Relaxed surfaces of Pt3GaSi5 (Imm2)

Miller indices refer to the conventional cell with roughly a = 4.1 Å, b = 12.3 Å, c = 5.8 Å. A slab's termination, or an adsorbate's site, needn't be the most stable one. Unless it was free, the lattice is the bulk crystal's, which may come from another functional.

A (010) slab (6 Ga, 18 Pt and 30 Si atoms), relaxed in r2SCAN with the first 26 atoms held:
54
Lattice="4.091 0 0 0 11.53 0 0 0 32.759" pbc="T T F"
Si 2.045 0.015 13.256
Si 2.045 2.886 13.315
Si 2.045 5.78 13.256
Si 2.045 8.651 13.315
Pt 0 1.485 13.357
Pt 0 7.25 13.357
Si 0 0.004 15.335
Pt 2.045 4.368 15.292
Si 0 5.769 15.335
Pt 2.045 10.133 15.292
Si 0 2.898 15.393
Si 0 8.663 15.393
Pt 0 1.351 17.398
Ga 2.045 2.883 17.398
Si 2.045 5.735 17.398
Pt 0 7.116 17.398
Ga 2.045 8.648 17.398
Si 2.045 11.5 17.398
Si 0 2.898 19.402
Si 0 8.663 19.402
Si 0 0.004 19.461
Pt 2.045 4.368 19.503
Si 0 5.769 19.461
Pt 2.045 10.133 19.503
Pt 0 1.485 21.438
Pt 0 7.25 21.438
Si 0 3.066 7.365
Si 0 5.728 7.394
Pt 2.045 4.4 7.474
Pt 0 1.367 9.142
Si 2.045 8.904 9.064
Si 2.045 11.385 9.139
Si 2.045 2.769 9.225
Pt 0 7.455 9.153
Si 2.045 5.96 9.29
Si 0 2.82 11.212
Pt 2.045 4.236 11.23
Ga 0 5.805 11.197
Ga 0 11.51 11.228
Si 0 8.673 11.256
Pt 2.045 10.004 11.348
Si 2.045 2.826 21.493
Si 2.045 8.674 21.495
Si 2.045 0.046 21.596
Si 2.045 5.736 21.579
Pt 2.045 4.081 23.545
Ga 0 5.581 23.453
Si 0 8.701 23.503
Pt 2.045 10.062 23.519
Si 0 2.69 23.666
Ga 0 0.15 23.832
Si 2.045 5.824 25.343
Pt 0 7.186 25.359
Si 2.045 8.475 25.381
